Relaxed surfaces of MnCo (P4/nmm)

Miller indices refer to the conventional cell with roughly a = 2.9 Å, c = 5.9 Å. A slab's termination, or an adsorbate's site, needn't be the most stable one. Unless it was free, the lattice is the bulk crystal's, which may come from another functional.

A (001) slab (4 Co and 4 Mn atoms), relaxed in r2SCAN:
8
Lattice="2.9127 0 0 0 2.9127 0 0 0 24.3527" pbc="T T F"
Mn 0.728 0.728 7.154
Co 2.185 2.185 8.655
Co 0.728 0.728 9.94
Mn 2.185 2.185 11.414
Mn 0.728 0.728 12.939
Co 2.185 2.185 14.413
Co 0.728 0.728 15.698
Mn 2.185 2.185 17.199
